Relaxed structures from a DFT study of an O vacancy near the interface of amorphous HfO2 on amorphous In3GaZn2O8

They can include metastable forms and reference structures, such as a clean host or a free molecule. Learned potentials proposed many of the starting structures, and made any amorphous part.

A periodic cell (Ga10Hf40In30O159Zn20, charge +1, net moment 1 μB), relaxed in r2SCAN:
259
Lattice="11 0 0 0 11 0 0 0 26.6804" pbc="T T T"
O 4.292 5.749 0.339
In 1.701 9.255 0.26
O 5.024 0.012 0.531
Ga 0.804 4.087 0.722
O 3.447 8.263 0.743
In 9.585 1.836 0.935
O 10.487 5.4 0.917
Zn 4.98 1.863 1.122
O 0.391 7.771 1.114
O 6.948 5.319 1.428
Zn 6.874 7.412 1.427
O 7.375 9.648 1.482
O 8.83 7.344 1.597
In 9.578 9.396 1.79
O 0.521 2.627 1.875
O 0.662 10.194 1.903
In 1.806 0.951 2.01
O 1.896 4.998 2.044
In 4.825 9.505 1.972
In 3.627 6.5 2.127
Zn 7.169 0.424 2.249
In 8.827 5.278 2.319
Zn 5.861 4.107 2.409
Ga 0.694 6.441 2.387
O 9.187 0.409 2.472
O 3.509 2.121 2.502
O 6.373 2.268 2.518
O 9.065 3.212 2.743
O 5.356 7.601 2.776
O 3.082 10.393 2.952
Zn 2.978 3.788 3.325
O 2.072 7.304 3.305
O 4.553 4.994 3.479
O 5.743 10.711 3.56
O 10.497 5.86 3.668
In 1.507 9.22 3.711
Zn 4.172 0.801 3.897
In 10.911 3.479 3.892
O 10.239 9.082 3.891
Zn 7.688 2.416 3.969
O 0.618 1.32 4.113
O 7.89 5.625 4.252
In 9.922 0.134 4.499
In 5.772 6.563 4.661
In 9.223 7.375 4.683
O 1.826 3.733 4.922
O 7.265 8.096 4.888
O 7.989 0.691 4.959
In 6.616 9.95 5.326
O 3.408 1.207 5.6
O 9.82 3.648 5.647
O 7.062 3.09 5.707
O 3.836 6.859 5.673
O 1.857 9.204 5.756
Ga 8.089 4.647 5.864
In 1.45 1.627 6.003
In 2.623 5.232 6.228
O 6.311 5.5 6.375
O 4.731 9.674 6.374
O 10.761 0.167 6.462
Ga 3.356 8.413 6.525
O 9.902 7.991 6.551
Zn 5.505 3.577 6.886
Zn 0.328 9.251 6.926
Ga 4.176 0.328 7.039
In 7.622 1.42 6.989
O 7.479 10.344 7.197
O 5.526 1.536 7.388
O 8.836 5.351 7.434
O 3.817 4.193 7.517
O 1.026 5.525 7.464
In 10.569 4.011 7.678
O 0.956 2.268 7.934
Ga 9.165 7.093 7.936
O 9.111 2.338 8.078
Zn 6.386 6.075 8.176
O 2.871 8.078 8.279
In 10.378 0.608 8.532
O 6.349 4.072 8.799
O 7.555 7.566 8.756
O 0.579 9.818 8.811
Zn 1.491 6.721 8.962
In 7.047 9.694 9.084
O 10.448 7.047 9.274
Zn 5.417 1.325 9.415
Zn 2.075 2.104 9.478
In 4.334 4.482 9.563
In 2.653 9.706 9.616
O 4.931 10.388 9.563
O 7.294 1.165 9.662
In 8.036 3.364 9.747
O 9.111 10.042 9.689
O 10.068 4.256 9.796
O 5.293 6.431 9.835
O 3.989 2.462 9.896
O 2.652 5.655 10.242
Ga 10.542 8.828 10.235
O 10.466 1.242 10.495
O 2.324 0.479 10.638
O 1.366 8.072 10.69
Ga 9.82 5.93 10.773
In 7.037 7.082 11.004
O 6.658 9.121 11.132
In 8.569 0.565 11.225
O 1.653 2.968 11.234
O 8.029 5.271 11.159
In 3.792 7.171 11.157
O 9.188 7.686 11.319
In 10.591 3.056 11.63
O 3.574 9.154 11.609
Ga 5.171 10.143 11.574
O 8.481 2.691 11.747
Zn 0.806 0.416 11.839
In 3.606 1.942 11.954
O 4.068 4.097 12.091
In 2.04 4.806 12.132
O 10.835 9.719 12.058
O 5.458 0.908 12.208
O 10.883 5.255 12.171
O 5.438 6.775 12.55
In 1.354 8.362 12.792
Zn 8.048 4.223 12.894
O 8.095 10.715 13.025
O 10.809 1.513 13.142
In 9.156 8.816 13.099
O 2.624 6.619 13.158
Ga 5.004 5.118 13.273
O 2.582 0.969 13.512
O 5.229 9.872 13.662
O 6.402 4.086 13.792
O 10.725 7.513 13.862
O 1.219 3.93 13.956
Zn 5.895 8.066 14.003
O 7.746 7.707 14.053
Hf 6.376 0.442 14.228
Zn 3.393 10.375 14.336
O 9.208 4.58 14.397
Hf 10.97 5.597 14.386
Zn 9.776 0.713 14.668
Hf 1.175 2.024 14.694
O 2.254 8.775 14.671
O 4.319 5.312 14.998
O 5.185 1.934 15.075
O 8.083 0.433 15.398
Hf 3.148 7.01 15.364
O 0.486 10.944 15.363
Zn 8.283 6.73 15.57
O 10.432 2.422 15.659
O 4.906 7.998 15.671
Hf 5.816 3.902 15.771
O 1.486 5.931 15.823
O 2.458 2.385 16.216
O 9.992 5.96 16.247
O 5.858 10.779 16.176
O 3.112 10.732 16.277
O 7.477 2.803 16.364
Hf 9.249 3.865 16.427
O 6.945 5.461 16.371
Hf 1.361 9.745 16.672
Hf 4.339 1.214 16.849
O 7.639 7.957 17.042
Hf 5.813 8.953 17.214
Hf 7.787 0.924 17.326
O 4.654 3.41 17.338
O 2.51 7.843 17.282
O 10.802 8.299 17.367
O 0.133 4.122 17.581
Hf 0.644 6.425 17.658
O 9.481 10.694 17.656
Hf 2.015 3.324 17.907
O 9.235 2.093 18.239
O 8.618 4.658 18.206
O 5.941 1.286 18.317
Hf 7.069 6.031 18.345
Hf 9.043 8.817 18.331
O 5.303 7.401 18.427
O 4.487 9.92 18.525
O 7.225 10.039 18.525
O 1.288 10.681 18.465
O 3.356 1.887 18.671
O 2.181 5.192 18.711
O 0.887 2.147 19.117
Hf 10.48 0.576 19.228
O 5.972 4.824 19.341
Hf 5.229 3.009 19.444
Hf 10.042 3.691 19.43
Hf 3.596 8.161 19.371
O 10.67 5.882 19.496
O 8.336 7.2 19.487
O 1.479 7.728 19.731
O 10.006 9.494 19.994
Hf 5.899 10.718 20.044
Hf 2.496 0.678 20.088
O 6.816 2.442 20.505
Hf 1.516 5.788 20.637
O 4.507 1.047 20.732
O 9.817 1.952 20.7
O 8.704 4.51 20.731
O 3.614 6.591 20.657
O 2.71 9.712 20.733
O 5.08 9.055 20.917
O 0.63 0.191 21.001
O 0.479 4.001 21.031
O 4.272 3.698 21.137
Hf 9.278 6.357 21.14
Hf 0.694 9.081 21.189
O 7.33 10.678 21.392
O 2.287 1.932 21.713
O 0.087 6.988 21.877
Hf 7.474 3.49 21.994
Hf 0.305 2.152 22.077
O 8.008 7.616 22.092
Hf 4.379 5.497 22.216
O 6.391 5.206 22.389
O 2.243 5.641 22.534
Hf 3.894 9.139 22.593
Hf 4.132 2.154 22.654
Hf 8.194 9.529 22.663
O 1.95 8.566 22.821
O 10.209 9.407 22.794
O 4.17 0.036 23.123
O 8.833 5.377 23.084
O 6.172 2.36 23.255
O 8.88 2.614 23.273
O 4.792 7.372 23.284
O 4.02 4.055 23.625
O 0.589 0.677 23.725
O 0.418 3.258 23.807
Hf 7.23 6.592 23.805
Hf 1.33 6.87 23.82
O 7.258 8.653 24.267
O 8.595 10.919 24.256
Hf 9.701 4.205 24.533
O 3.196 1.846 24.568
Hf 7.505 1.699 24.672
Hf 10.491 10.255 24.688
O 6.105 0.19 24.932
O 10.907 5.912 24.902
O 3.711 9.201 24.871
O 5.726 5.788 25.012
O 2.778 6.304 25.05
O 0.558 8.506 25.239
Hf 4.097 0.123 25.27
Hf 1.151 1.9 25.268
O 8.017 3.505 25.489
O 8.376 6.267 25.502
Hf 3.842 4.317 25.597
Hf 4.455 7.383 25.601
Hf 7.257 9.888 26.072
O 10.815 0.575 26.199
O 10.568 3.132 26.182
O 9.266 9.152 26.226
O 2.144 3.524 26.279
Zn 6.743 4.686 26.303
Hf 10.01 7.12 26.342
O 5.248 3.163 26.42
O 2.353 0.321 26.521
O 7.896 0.957 26.644
O 6.016 8.29 26.554

A periodic cell (Ga10Hf40In30O159Zn20, charge +2), relaxed in HSE06:
259
Lattice="11 0 0 0 11 0 0 0 26.6804" pbc="T T T"
O 5.164 3.335 0.06
O 4.285 5.843 0.345
In 1.705 9.25 0.258
O 5.011 10.999 0.533
Ga 0.8 4.077 0.723
O 3.462 8.308 0.741
In 9.606 1.833 0.924
O 10.479 5.386 0.916
O 0.448 7.725 1.075
Zn 4.897 1.792 1.194
O 7.001 5.399 1.409
Zn 6.901 7.47 1.45
O 7.393 9.654 1.464
O 8.879 7.37 1.614
In 9.577 9.411 1.783
O 0.53 2.606 1.863
O 0.651 10.161 1.893
In 1.78 0.924 2.005
Zn 5.73 4.102 2.019
O 1.902 4.982 2.036
In 4.792 9.521 1.985
In 3.632 6.535 2.142
Zn 7.165 0.458 2.164
In 8.834 5.272 2.328
O 9.201 0.411 2.44
O 6.396 2.284 2.438
Ga 0.705 6.416 2.367
O 3.46 2.07 2.578
O 9.101 3.221 2.753
O 5.35 7.633 2.784
O 3.039 10.369 2.957
Zn 3.005 3.802 3.311
O 2.067 7.297 3.289
O 4.599 4.983 3.365
O 5.707 10.747 3.517
O 10.525 5.842 3.661
In 1.488 9.192 3.71
Zn 7.626 2.453 3.9
In 10.921 3.476 3.893
O 10.241 9.094 3.901
Zn 4.086 0.744 3.961
O 0.593 1.321 4.12
O 7.963 5.61 4.279
In 9.907 0.144 4.464
In 5.793 6.495 4.606
In 9.25 7.366 4.654
O 7.289 8.048 4.796
O 7.976 0.677 4.881
O 1.847 3.693 4.925
In 6.634 9.891 5.18
O 3.831 6.774 5.646
O 3.314 1.033 5.705
O 7.124 3.096 5.673
O 9.885 3.61 5.693
O 1.839 9.145 5.745
Ga 8.144 4.625 5.864
In 1.402 1.61 6
In 2.621 5.183 6.231
O 4.743 9.55 6.162
O 6.341 5.489 6.348
O 10.71 0.16 6.461
O 9.913 7.903 6.547
Ga 3.347 8.34 6.485
Ga 4.36 0.189 6.939
In 7.652 1.387 6.879
Zn 5.54 3.572 6.854
Zn 0.298 9.233 6.887
O 7.43 10.307 7.071
O 5.592 1.55 7.239
O 3.847 4.187 7.509
O 8.835 5.254 7.496
O 1.031 5.452 7.47
In 10.593 3.953 7.695
Ga 9.211 6.999 7.936
O 0.94 2.201 7.954
Zn 6.329 6.082 8.13
O 9.013 2.253 8.162
O 2.835 8.038 8.242
In 10.385 0.591 8.548
O 7.594 7.511 8.719
O 4.056 10.81 8.675
O 6.321 4.02 8.799
O 0.56 9.802 8.781
Zn 1.51 6.689 8.923
In 7.242 9.648 8.963
Zn 5.312 1.314 9.258
O 10.468 7.03 9.306
Zn 2.057 2.052 9.521
In 4.309 4.463 9.551
In 2.546 9.707 9.599
O 7.042 0.703 9.66
In 8.067 3.533 9.688
O 9.169 10.015 9.69
O 10.092 4.256 9.797
O 5.289 6.384 9.806
O 3.965 2.464 9.913
O 2.659 5.671 10.244
Ga 10.553 8.816 10.25
O 10.386 1.213 10.519
O 2.234 0.468 10.724
O 1.358 8.111 10.733
Ga 9.824 5.945 10.798
O 6.422 9.083 10.817
In 7.01 7.078 10.94
O 8.037 5.288 11.14
In 3.802 7.189 11.121
In 8.458 0.577 11.177
O 1.61 2.987 11.231
O 9.122 7.698 11.309
O 3.695 9.201 11.399
O 8.402 2.69 11.62
In 10.559 3.029 11.616
Ga 5.258 10.078 11.815
Zn 0.714 0.401 11.881
In 3.571 1.913 11.941
O 4.041 4.077 12.092
In 2.034 4.808 12.114
O 10.793 9.687 12.104
O 5.412 0.873 12.239
O 10.868 5.236 12.17
O 5.448 6.774 12.518
In 1.294 8.316 12.824
Zn 8.026 4.189 12.876
O 7.925 10.617 12.908
O 2.644 6.633 13.107
In 9.124 8.807 13.1
O 10.785 1.547 13.176
Ga 4.981 5.111 13.249
O 2.612 0.999 13.552
O 5.228 9.813 13.711
O 6.383 4.088 13.773
O 10.68 7.47 13.85
O 1.244 3.945 13.946
O 7.746 7.72 14.091
Zn 5.887 7.969 14.068
Hf 6.385 0.432 14.268
O 9.206 4.515 14.379
Hf 10.947 5.555 14.378
Zn 3.352 10.392 14.382
O 2.257 8.768 14.633
Hf 1.216 2.054 14.693
Zn 9.851 0.74 14.789
O 4.33 5.327 14.981
O 5.201 1.922 15.086
O 8.111 0.429 15.353
Hf 3.127 7.007 15.36
O 0.545 10.949 15.383
Zn 8.291 6.737 15.602
O 10.492 2.442 15.699
O 4.886 7.983 15.706
Hf 5.825 3.905 15.763
O 1.472 5.921 15.797
O 2.481 2.393 16.231
O 9.986 5.929 16.23
O 5.894 10.78 16.192
O 7.484 2.782 16.344
O 3.139 10.718 16.315
Hf 9.247 3.849 16.443
O 6.955 5.447 16.38
Hf 1.379 9.735 16.718
Hf 4.35 1.232 16.87
O 7.635 7.948 17.069
O 2.466 7.838 17.237
Hf 5.809 8.945 17.239
Hf 7.788 0.912 17.319
O 4.693 3.393 17.335
O 10.79 8.288 17.379
O 0.135 4.133 17.599
Hf 0.645 6.415 17.645
O 9.476 10.694 17.658
Hf 2.005 3.325 17.918
O 9.234 2.092 18.228
O 8.627 4.658 18.208
O 5.954 1.282 18.331
Hf 7.079 6.025 18.358
Hf 9.043 8.816 18.353
O 5.313 7.401 18.451
O 4.503 9.911 18.545
O 7.226 10.038 18.527
O 1.291 10.68 18.485
O 3.366 1.908 18.686
O 2.184 5.194 18.702
O 0.892 2.143 19.119
Hf 10.483 0.579 19.236
O 5.977 4.82 19.338
Hf 10.047 3.692 19.438
Hf 3.645 8.162 19.449
Hf 5.242 3.01 19.466
O 10.689 5.896 19.5
O 8.349 7.195 19.495
O 1.528 7.739 19.754
O 10.019 9.505 19.998
Hf 5.899 10.721 20.049
Hf 2.502 0.696 20.107
O 6.822 2.45 20.523
Hf 1.532 5.795 20.639
O 4.514 1.048 20.739
O 9.831 1.956 20.692
O 8.71 4.513 20.729
O 3.631 6.564 20.682
O 2.721 9.736 20.762
O 5.07 9.042 20.922
O 0.638 0.203 21.002
O 0.485 4.005 21.022
Hf 9.301 6.352 21.143
O 4.304 3.697 21.176
Hf 0.714 9.089 21.196
O 7.33 10.658 21.386
O 2.301 1.941 21.729
O 0.11 6.988 21.876
Hf 7.479 3.508 22.004
Hf 0.316 2.16 22.078
O 8.036 7.615 22.09
Hf 4.379 5.491 22.266
O 6.397 5.222 22.394
O 2.245 5.625 22.541
Hf 3.9 9.149 22.619
Hf 8.225 9.528 22.648
Hf 4.151 2.158 22.679
O 1.966 8.555 22.821
O 10.237 9.41 22.791
O 4.191 0.044 23.138
O 8.833 5.372 23.077
O 6.195 2.364 23.27
O 8.899 2.621 23.262
O 4.816 7.389 23.287
O 0.608 0.687 23.725
O 4.05 4.043 23.677
O 0.424 3.26 23.808
Hf 7.233 6.607 23.784
Hf 1.342 6.865 23.821
O 7.289 8.66 24.247
O 8.62 10.908 24.241
Hf 9.712 4.207 24.529
O 3.227 1.839 24.603
Hf 7.546 1.685 24.654
Hf 10.52 10.257 24.684
O 10.912 5.92 24.899
O 3.707 9.206 24.858
O 6.122 0.205 24.951
O 5.726 5.803 25.01
O 2.807 6.303 25.036
O 0.58 8.512 25.234
Hf 4.108 0.115 25.281
Hf 1.168 1.91 25.265
O 8.007 3.498 25.466
O 8.388 6.255 25.489
Hf 3.842 4.381 25.643
Hf 4.473 7.416 25.612
Hf 7.291 9.884 26.051
O 10.837 0.58 26.187
O 10.564 3.128 26.176
O 9.294 9.147 26.218
O 2.133 3.556 26.255
Zn 6.889 4.834 26.257
Hf 10.03 7.122 26.352
O 2.359 0.314 26.535
O 6.052 8.3 26.525
O 7.936 0.95 26.62

A periodic cell (Ga10Hf40In30O159Zn20, charge +1, net moment 1 μB), relaxed in HSE06:
259
Lattice="11 0 0 0 11 0 0 0 26.6804" pbc="T T T"
O 5.17 3.335 0.064
O 4.276 5.844 0.344
In 1.698 9.258 0.267
O 5.011 10.985 0.539
Ga 0.79 4.083 0.726
O 3.456 8.311 0.746
In 9.59 1.835 0.939
O 10.468 5.394 0.917
O 0.425 7.745 1.085
Zn 4.921 1.783 1.188
O 6.992 5.384 1.413
Zn 6.886 7.459 1.443
O 7.386 9.67 1.473
O 8.858 7.375 1.599
In 9.571 9.415 1.794
O 0.516 2.611 1.866
O 0.65 10.175 1.903
In 1.777 0.937 2.028
O 1.887 4.993 2.036
In 4.788 9.519 2.007
Zn 5.736 4.087 2.056
In 3.625 6.529 2.144
Zn 7.161 0.419 2.292
In 8.825 5.286 2.342
Ga 0.692 6.43 2.374
O 9.192 0.416 2.469
O 6.38 2.259 2.491
O 3.465 2.083 2.559
O 9.08 3.228 2.758
O 5.348 7.626 2.783
O 3.042 10.381 2.974
Zn 2.998 3.803 3.324
O 2.062 7.309 3.283
O 4.588 4.986 3.372
O 5.707 10.699 3.585
O 10.496 5.881 3.661
In 1.479 9.201 3.718
Zn 7.633 2.458 3.949
In 10.911 3.483 3.903
O 10.225 9.101 3.899
Zn 4.12 0.769 3.956
O 0.584 1.339 4.133
O 7.922 5.641 4.274
In 9.898 0.147 4.501
In 5.783 6.514 4.627
In 9.216 7.391 4.684
O 7.965 0.679 4.939
O 1.833 3.74 4.918
O 7.25 8.086 4.868
In 6.6 9.924 5.333
O 3.365 1.152 5.667
O 7.088 3.089 5.72
O 9.846 3.669 5.661
O 3.828 6.822 5.659
O 1.845 9.156 5.746
Ga 8.107 4.646 5.87
In 1.423 1.61 6.013
In 2.616 5.21 6.247
O 6.316 5.492 6.359
O 4.722 9.649 6.373
O 10.748 0.154 6.461
Ga 3.352 8.382 6.51
O 9.898 7.963 6.551
Zn 5.523 3.569 6.897
Zn 0.321 9.242 6.922
In 7.624 1.406 6.963
Ga 4.187 0.289 7.084
O 7.458 10.342 7.195
O 5.536 1.52 7.377
O 3.836 4.202 7.52
O 8.832 5.334 7.45
O 1.035 5.488 7.491
In 10.565 3.994 7.687
O 0.951 2.251 7.934
Ga 9.173 7.071 7.941
O 9.11 2.302 8.063
Zn 6.401 6.053 8.167
O 2.86 8.074 8.267
In 10.372 0.592 8.535
O 7.56 7.555 8.747
O 6.36 4.06 8.811
O 0.561 9.805 8.812
Zn 1.501 6.706 8.976
In 7.059 9.674 9.079
O 10.445 7.029 9.284
Zn 5.435 1.328 9.409
Zn 2.086 2.079 9.476
O 4.973 10.39 9.543
In 4.341 4.473 9.555
In 2.641 9.682 9.613
O 7.308 1.196 9.693
In 8.045 3.34 9.744
O 9.102 10.038 9.695
O 10.057 4.232 9.793
O 5.299 6.407 9.837
O 3.998 2.463 9.901
Ga 10.536 8.817 10.238
O 2.676 5.648 10.259
O 10.464 1.223 10.495
O 2.332 0.453 10.633
O 1.358 8.072 10.692
Ga 9.818 5.909 10.775
In 7.038 7.06 10.983
O 6.656 9.087 11.115
In 8.572 0.565 11.228
O 1.656 2.955 11.227
O 8.034 5.267 11.162
In 3.819 7.146 11.174
O 9.186 7.671 11.314
Ga 5.184 10.13 11.547
In 10.604 3.035 11.619
O 3.603 9.127 11.558
O 8.509 2.69 11.747
Zn 0.805 0.398 11.833
In 3.614 1.928 11.945
O 4.062 4.072 12.115
In 2.049 4.784 12.127
O 10.836 9.697 12.066
O 5.451 0.885 12.202
O 10.892 5.228 12.158
O 5.455 6.746 12.552
In 1.338 8.322 12.786
Zn 8.05 4.207 12.897
O 8.092 10.698 13.007
O 10.832 1.508 13.144
O 2.635 6.603 13.141
In 9.152 8.8 13.079
Ga 5.001 5.098 13.283
O 2.604 0.972 13.507
O 5.233 9.862 13.656
O 6.403 4.074 13.799
O 10.719 7.484 13.842
O 1.237 3.924 13.948
Zn 5.902 8.056 13.995
O 7.761 7.745 14.091
Hf 6.387 0.422 14.22
Zn 3.396 10.364 14.332
O 9.213 4.574 14.403
Hf 10.976 5.572 14.375
O 2.256 8.764 14.642
Zn 9.803 0.724 14.693
Hf 1.2 2.015 14.688
O 4.334 5.309 15.008
O 5.212 1.919 15.084
O 8.094 0.442 15.387
Hf 3.149 7.007 15.357
O 0.513 10.951 15.38
Zn 8.297 6.728 15.579
O 10.461 2.436 15.654
O 4.909 7.989 15.67
Hf 5.834 3.894 15.777
O 1.493 5.918 15.807
O 2.475 2.373 16.221
O 10.012 5.947 16.242
O 5.882 10.772 16.184
O 3.134 10.719 16.279
O 7.493 2.799 16.376
Hf 9.264 3.858 16.434
O 6.966 5.447 16.38
Hf 1.385 9.74 16.683
Hf 4.356 1.212 16.851
O 7.648 7.94 17.066
Hf 5.821 8.94 17.211
Hf 7.796 0.916 17.319
O 4.674 3.385 17.337
O 2.492 7.834 17.251
O 10.806 8.292 17.378
O 0.148 4.118 17.589
Hf 0.655 6.417 17.64
O 9.48 10.691 17.668
Hf 2.026 3.318 17.905
O 9.258 2.089 18.231
O 8.643 4.66 18.211
O 5.955 1.275 18.33
Hf 7.089 6.023 18.349
Hf 9.052 8.814 18.344
O 5.317 7.396 18.434
O 4.503 9.903 18.529
O 7.23 10.029 18.522
O 1.301 10.68 18.471
O 3.372 1.892 18.68
O 2.191 5.185 18.706
O 0.909 2.143 19.12
Hf 10.497 0.576 19.226
O 5.982 4.81 19.32
Hf 10.06 3.687 19.432
Hf 3.641 8.153 19.415
Hf 5.243 3 19.456
O 10.697 5.887 19.5
O 8.356 7.193 19.496
O 1.525 7.731 19.751
O 10.026 9.497 19.998
Hf 5.901 10.708 20.033
Hf 2.508 0.688 20.097
O 6.829 2.454 20.518
Hf 1.537 5.79 20.633
O 4.521 1.042 20.736
O 9.843 1.95 20.692
O 8.723 4.508 20.732
O 3.634 6.566 20.676
O 2.725 9.726 20.751
O 5.074 9.037 20.911
O 0.647 0.197 21
O 0.493 4 21.028
Hf 9.304 6.351 21.139
O 4.309 3.695 21.173
Hf 0.716 9.084 21.19
O 7.328 10.654 21.38
O 2.308 1.934 21.727
O 0.11 6.986 21.877
Hf 7.479 3.511 21.999
Hf 0.324 2.157 22.075
O 8.038 7.616 22.091
Hf 4.378 5.489 22.259
O 6.396 5.225 22.39
O 2.248 5.628 22.54
Hf 3.904 9.145 22.604
Hf 8.225 9.529 22.646
Hf 4.154 2.154 22.675
O 1.969 8.554 22.819
O 10.239 9.41 22.793
O 4.188 0.039 23.137
O 8.83 5.376 23.08
O 6.195 2.364 23.264
O 8.899 2.624 23.258
O 4.821 7.387 23.283
O 0.61 0.687 23.73
O 4.05 4.043 23.676
O 0.424 3.257 23.809
Hf 7.227 6.615 23.783
Hf 1.339 6.868 23.819
O 7.285 8.67 24.246
O 8.62 10.914 24.232
Hf 9.714 4.208 24.525
Hf 7.549 1.689 24.65
O 3.228 1.839 24.604
Hf 10.515 10.26 24.686
O 10.907 5.925 24.9
O 3.707 9.203 24.856
O 6.116 0.216 24.956
O 5.721 5.804 25.013
O 2.804 6.303 25.033
O 0.576 8.516 25.238
Hf 4.103 0.111 25.282
Hf 1.165 1.909 25.273
O 8.004 3.507 25.455
O 8.377 6.269 25.49
Hf 3.843 4.378 25.644
Hf 4.468 7.418 25.614
Hf 7.283 9.9 26.066
O 10.833 0.582 26.192
O 10.557 3.13 26.179
O 9.286 9.159 26.222
O 2.128 3.561 26.258
Zn 6.878 4.827 26.261
Hf 10.017 7.128 26.354
O 2.357 0.315 26.535
O 6.05 8.302 26.526
O 7.943 0.96 26.606
